Relaxed surfaces of ScInSe2 (P63/mmc)

Miller indices refer to the conventional cell with roughly a = 3.9 Å, c = 15.3 Å. A slab's termination, or an adsorbate's site, needn't be the most stable one. Unless it was free, the lattice is the bulk crystal's, which may come from another functional.

A (0001) slab (4 In, 4 Sc and 8 Se atoms), relaxed in r2SCAN+rVV10:
16
Lattice="3.8763 0 0 0 6.7139 0 0 0 30.2021" pbc="T T F"
In 1.938 1.055 7.814
Se 0 2.241 9.69
Se 1.938 5.601 9.715
Sc 0 6.706 11.211
Sc 1.938 3.392 11.256
Se 1.938 1.143 12.767
Se 0 4.479 12.773
In 0 2.239 14.872
In 1.938 5.596 15.33
Se 1.938 1.122 17.429
Se 0 4.5 17.435
Sc 0 0.035 18.946
Sc 1.938 3.349 18.991
Se 0 2.244 20.487
Se 1.938 5.598 20.512
In 0 4.412 22.388

A (0001) slab (2 In, 2 Sc and 4 Se atoms), relaxed in r2SCAN+rVV10 with the first 3 atoms held:
8
Lattice="3.8763 0 0 -1.9381 3.357 0 0 0 27.9112" pbc="T T F"
Sc 0 0 11.276
Se 1.938 1.119 12.81
In 0 2.238 15.101
In 1.938 1.119 7.57
Se 0 2.238 9.656
Se 1.938 1.119 17.016
Sc 0 0 18.748
Se 0 2.238 20.081
